Relaxed surfaces of Bi3K3Ca2Sr2F20 (Cmm2)

Miller indices refer to the conventional cell with roughly a = 5.7 Å, b = 28.6 Å, c = 5.8 Å. A slab's termination, or an adsorbate's site, needn't be the most stable one. Unless it was free, the lattice is the bulk crystal's, which may come from another functional.

A (010) slab (3 Bi, 2 Ca, 20 F, 3 K and 2 Sr atoms), relaxed in r2SCAN:
30
Lattice="5.7247 0 0 0 5.7564 0 0 0 30.1403" pbc="T T F"
F 4.869 2.957 8.565
F 2.832 5.005 8.752
K 5.647 5.668 9.231
Bi 2.96 3.002 9.528
F 1.304 1.435 10.895
F 4.126 1.54 10.874
F 1.425 4.076 10.924
F 4.145 4.102 10.938
Sr 2.735 5.742 12.237
Ca 5.699 2.756 12.271
F 4.343 1.315 13.61
F 1.221 4.322 13.635
F 4.34 4.33 13.612
F 1.234 1.326 13.653
K 2.804 2.829 15.07
Bi 5.625 5.666 15.07
F 1.234 1.326 16.487
F 4.343 1.315 16.531
F 1.221 4.322 16.505
F 4.34 4.33 16.528
Ca 5.699 2.756 17.869
Sr 2.735 5.742 17.903
F 1.304 1.435 19.245
F 1.425 4.076 19.216
F 4.145 4.102 19.203
F 4.126 1.54 19.267
Bi 2.96 3.002 20.612
K 5.647 5.668 20.91
F 2.832 5.005 21.389
F 4.869 2.957 21.576

A (010) slab (3 Bi, 2 Ca, 20 F, 3 K and 2 Sr atoms), relaxed in r2SCAN with the first 12 atoms held:
30
Lattice="5.7247 0 0 0 5.7564 0 0 0 29.3223" pbc="T T F"
Ca 5.707 2.878 12.241
Sr 2.799 0 12.274
F 1.258 1.382 13.643
F 4.381 1.383 13.614
F 1.258 4.374 13.643
F 4.381 4.374 13.614
Bi 5.675 0 15.07
K 2.832 2.878 15.07
F 1.258 1.382 16.498
F 4.381 1.383 16.526
F 1.258 4.374 16.498
F 4.381 4.374 16.526
F 2.355 1.336 8.328
F 2.355 4.421 8.328
F 4.821 2.878 8.66
K 0.097 0 8.928
Bi 2.944 2.878 9.582
F 4.236 1.518 10.978
F 1.421 1.558 10.983
F 1.421 4.198 10.983
F 4.236 4.238 10.978
Sr 2.781 0 17.802
Ca 0.001 2.878 17.76
F 1.419 1.566 19.247
F 4.158 1.606 19.243
F 1.419 4.19 19.247
F 4.158 4.15 19.243
Bi 2.96 2.878 20.604
K 5.668 0 20.758
F 4.871 2.878 21.624

A (151) slab (12 Bi, 8 Ca, 80 F, 12 K and 8 Sr atoms), relaxed in r2SCAN with the first 49 atoms held:
120
Lattice="8.1183 0 0 2.0856 17.7641 0 0 0 28.6854" pbc="T T F"
F 3.989 2.424 11.931
F 6.17 5.781 11.899
F 1.914 5.772 11.968
F 3.953 16.64 12.032
F 6.118 13.239 12.07
F 8.276 16.556 12.101
F 8.151 2.296 12.165
F 1.997 13.153 12.25
F 8.751 9.118 12.576
Sr 6.055 3.48 12.81
Bi 8.182 6.842 12.782
K 4.038 0.012 12.898
Bi 8.083 0.02 12.886
Ca 2.029 3.488 12.855
Sr 4.059 14.335 12.947
K 4.148 7.05 12.958
K 6.189 10.638 12.982
Ca 8.151 14.29 12.955
Bi 2.104 10.875 13.117
F 8.114 4.683 13.533
F 1.993 15.526 13.632
F 1.867 1.219 13.663
F 3.993 4.544 13.676
F 3.472 9.324 13.712
F 6.191 1.183 13.765
F 3.954 12.01 13.836
F 8.211 12.071 13.804
F 6.155 15.351 13.833
F 6.71 7.959 14.242
F 1.431 6.822 14.443
F 2.088 3.462 15.231
F 8.026 0.105 15.263
F 5.95 3.454 15.3
F 2.037 10.921 15.402
F 4.195 14.237 15.433
F 7.989 14.321 15.364
F 6.155 17.742 15.497
F 6.033 10.834 15.582
F 4.669 6.799 15.908
Sr 1.974 1.162 16.142
Bi 4.1 4.523 16.113
Ca 6.065 1.169 16.187
K 2.042 15.457 16.23
Bi 6.087 15.466 16.218
K 8.185 4.732 16.29
K 2.107 8.319 16.314
Ca 4.069 11.971 16.287
Sr 8.096 12.016 16.278
Bi 6.141 8.557 16.448
F 7.894 13.034 8.227
F 5.876 7.814 8.597
F 5.744 1.169 8.676
F 7.941 4.881 8.706
F 2.238 1.002 8.808
F 4.081 4.642 8.789
F 2.155 8.155 8.821
F 2.211 15.771 8.81
F 6.094 15.502 9.001
F 5.548 10.918 9.121
K 8.084 2.335 9.301
Sr 1.944 5.796 9.471
Bi 4.261 9.031 9.517
K 7.979 9.357 9.52
Bi 3.981 2.253 9.628
Ca 6.067 5.712 9.601
K 2.031 13.174 9.568
Sr 8.206 16.637 9.563
Ca 4.11 16.538 9.705
Bi 6.431 13.111 9.753
F 4.03 6.958 10.325
F 4.058 0.143 10.415
F 5.912 3.455 10.371
F 8.072 6.945 10.435
F 2.09 3.476 10.47
F 4.123 14.369 10.493
F 8.093 0.034 10.593
F 7.801 11.687 10.634
F 8.031 14.39 10.616
F 3.032 10.401 11.002
F 5.557 8.926 11.188
F 4.067 2.36 16.884
F 7.642 7.088 16.954
F 6.03 13.214 16.998
F 4.194 16.628 17.092
F 7.991 16.743 17.087
F 7.985 2.251 17.164
F 4.119 9.788 17.178
F 7.932 9.751 17.258
F 2.112 13.056 17.264
F 2.517 5.745 17.607
F 5.398 4.581 17.819
F 1.901 1.133 18.646
F 6.22 1.196 18.63
F 6.059 15.462 18.576
F 5.963 8.366 18.677
F 3.956 12.005 18.742
F 1.935 8.488 18.833
F 8.313 12.009 18.777
F 2.04 15.371 18.756
F 8.376 4.489 19.001
Bi 7.997 2.23 19.41
Ca 4.108 16.592 19.409
Bi 2.076 13.19 19.513
Sr 8.054 16.563 19.544
Bi 1.849 6.281 19.634
Sr 4.05 9.657 19.601
Ca 8.133 9.684 19.572
K 4.059 2.359 19.682
K 6.109 13.093 19.803
K 6.099 5.941 19.87
F 8.103 0.016 20.203
F 3.72 7.206 20.299
F 3.868 14.477 20.341
F 5.956 17.509 20.316
F 2.832 4.505 20.365
F 6.206 10.509 20.353
F 1.967 10.82 20.377
F 8.397 14.322 20.437
F 8.17 7.586 20.533
F 6.409 3.136 20.55

A (131) slab (9 Bi, 6 Ca, 60 F, 9 K and 6 Sr atoms), relaxed in r2SCAN with the first 36 atoms held:
90
Lattice="8.1183 0 0 -1.996 15.8005 0 0 0 28.1474" pbc="T T F"
F 6.033 11.153 11.792
F 1.867 1.349 11.944
F 6.191 1.335 12.052
Ca 4.069 12.413 12.242
Sr -0.022 12.455 12.224
F 6.03 13.764 12.643
F 2.074 13.635 12.876
F 2.088 3.873 13.004
F 4.669 7.277 12.962
K 2.107 8.848 13.038
F 5.95 3.879 13.073
Bi 6.141 9.109 13.12
F 4.129 10.423 13.54
Bi 4.1 5.095 13.643
F -0.127 10.37 13.584
F 8.026 0.598 13.743
K 0.066 5.337 13.771
F 4.069 0.523 13.999
F -0.61 7.718 14.029
Sr 1.974 1.816 14.38
Ca 6.065 1.833 14.422
F 3.908 12.951 14.59
F 0.113 12.884 14.675
F 4.033 3.144 14.833
F 2.628 6.495 14.835
F -0.089 3.038 15.002
K 6.079 14.245 15.197
Bi 2.006 14.25 15.183
F 5.467 5.427 15.271
F 6.074 9.635 15.344
F 1.952 9.589 15.538
F 3.908 15.585 15.69
F 0.113 15.572 15.798
Ca -0.012 10.849 15.988
Sr 4.015 10.891 15.97
F 1.948 12.2 16.389
F 3.963 9.504 8.267
F 1.822 5.19 9.37
F 6.199 5.493 9.447
F 1.473 8.276 9.383
K 6.144 10.387 9.354
Bi 2.465 10.407 9.591
K 3.96 6.881 9.783
F 3.867 2.335 10.029
Bi 0.155 6.514 10.028
F 0.244 11.394 9.959
F 4.023 11.882 9.958
F -0.006 2.048 10.138
Sr 5.976 3.363 10.599
Ca 2.004 3.335 10.754
F 3.633 9.208 10.896
F -0.291 14.544 10.878
F 4.263 14.529 10.957
F 6.969 8.157 11.084
F -0.055 4.613 11.199
K 2 15.769 11.163
F 4.003 4.715 11.33
Bi 6.036 15.783 11.479
F 2.148 11.195 11.739
F 1.342 6.748 11.753
F 6.126 12.103 16.645
F 6.222 2.316 16.717
F 0.354 5.761 16.665
Bi 1.905 7.498 16.771
F 1.887 2.29 16.872
K 6.02 7.172 17.021
Bi -0.143 3.509 17.283
F 3.817 8.743 17.273
F -0.088 8.918 17.343
K 4.087 3.701 17.504
F 1.992 14.758 17.521
F 3.226 6.055 17.616
F 6.155 14.943 17.661
Ca 2.075 0.255 18.043
Sr 5.986 0.246 18.17
F 6.423 4.553 18.314
F -0.046 11.504 18.267
F 4.284 11.276 18.504
F 3.911 1.344 18.749
F -0.097 1.741 18.66
Bi 6.202 12.834 18.854
F 1.862 8.047 19.045
K 2.081 12.755 19.229
F -0.193 14.186 19.446
Ca 3.769 9.313 19.456
F 4.357 14.065 19.533
F 5.81 8.543 19.632
Sr -0.111 9.536 19.676
F 2.06 10.378 20.373
F 6.549 11.361 20.481

A (111) slab (9 Bi, 6 Ca, 60 F, 9 K and 6 Sr atoms), relaxed in r2SCAN with the first 40 atoms held:
90
Lattice="8.1183 0 0 2.0408 14.7209 0 0 0 29.5692" pbc="T T F"
F 8.029 3.837 12.148
K 6.144 8.396 12.791
Bi 2.059 8.669 12.803
F 3.91 10.007 12.931
F 8.166 10.047 12.875
F 8.706 6.858 13.117
F 7.945 12.759 13.247
F 4.15 12.716 13.347
K 1.997 14.164 13.505
Bi 6.042 14.166 13.491
F 5.904 0.866 13.641
F 2.109 0.88 13.748
F 6.125 3.576 14.023
F 3.427 7.556 14.036
F 1.869 3.599 14.089
Bi 8.137 4.921 14.33
K 4.103 5.187 14.393
F 1.992 9.744 14.82
F 5.989 9.749 15.02
F 6.665 6.578 15.127
Ca 4.025 11.081 15.134
Sr 8.051 11.118 15.106
F 5.985 12.49 15.178
F 2.029 12.425 15.436
F 3.944 0.597 15.571
F 8.106 0.589 15.838
F 1.386 5.656 15.821
Sr 6.01 1.937 15.877
Ca 1.984 1.964 15.914
F 8.07 3.336 15.977
F 3.948 3.277 16.168
K 2.062 7.837 16.811
Bi 6.096 8.11 16.823
F 4.084 9.487 16.895
F 7.946 9.447 16.952
F 4.624 6.298 17.137
F 3.863 12.199 17.268
F 8.186 12.156 17.367
Bi 1.961 13.607 17.511
K 6.034 13.605 17.525
F 7.957 8.312 7.665
K 2.011 9.278 8.606
Bi 6.489 9.169 8.992
F 4.273 10.426 8.962
F 7.951 10.829 9.067
F 5.57 7.043 9.397
F 5.875 3.902 10.148
F 2.152 4.309 10.198
K 7.996 5.711 10.331
F 7.824 8.313 10.41
Bi 4.238 5.397 10.453
F 2.016 10.136 10.992
F 6.129 10.28 10.965
Sr 4.013 11.64 11.045
F 2.974 7.176 11.187
Ca 8.131 11.624 11.221
F 1.899 12.783 11.176
F 6.094 13.021 11.436
F 7.937 1.302 11.584
F 4.051 1.164 11.821
Sr 1.907 2.464 11.81
Ca 6.09 2.474 11.96
F 5.531 6.014 12.022
F 3.988 3.912 12.072
F 1.822 0.375 17.732
F 6.144 0.304 17.792
F 2.183 3.025 18.03
F 7.414 6.916 17.997
F 6.017 3.023 18.145
Bi 3.978 4.299 18.242
K 8.202 4.598 18.414
F 6.077 9.322 18.855
F 2.456 5.548 19.023
F 1.849 9.351 19.145
Sr 3.918 10.533 19.106
Ca 8.126 10.555 19.054
F 1.938 12.026 19.226
F 6.065 12.023 19.438
F 10.074 14.702 19.626
Ca 6.136 1.366 19.835
F 6.07 14.673 19.82
Sr 1.899 1.395 19.964
F 4.067 2.763 19.981
F 7.959 2.59 20.275
F 7.896 11.6 21.159
F 4.297 11.675 21.297
Bi 6.114 13.074 21.331
K 1.997 13.014 21.648
F 7.927 14.548 21.569
F 4.281 14.453 21.711
